Relaxed structures: Ag2GeTe3

In Ag2GeTe3, a fraction x of the Ge atoms was replaced by Si. Every composition used one cell of 12 atoms with 2 of these sites, and the atoms and the lattice relaxed.

Ag2GeTe3 (Cm), relaxed in r2SCAN (VASP):
{"group": "Cm", "cell": {"a": 7.773, "b": 13.223, "c": 4.471, "beta": 125.11}, "sites": [["Ag", "4b", 0.001, 0.3363, 0.001], ["Ge", "2a", 0.0267, 0, 0.0266], ["Te", "2a", 0.2779, 0.5, 0.2776], ["Te", "4b", 0.2494, 0.1637, 0.2495]]}

Ag4SiGeTe6 (Cm), relaxed in PBEsol (VASP):
{"group": "Cm", "cell": {"a": 7.643, "b": 13.019, "c": 7.644, "beta": 109.3}, "sites": [["Ag", "4b", 0.0016, 0.1621, 0.5], ["Ag", "4b", 0.4975, 0.164, 0.0002], ["Ge", "2a", 0.4886, 0, 0.5122], ["Si", "2a", 0.4859, 0.5, 0.0137], ["Te", "2a", 0.3498, 0, 0.1294], ["Te", "2a", 0.3716, 0.5, 0.6507], ["Te", "4b", 0.3746, 0.3385, 0.1241], ["Te", "4b", 0.3755, 0.1667, 0.6254]]}
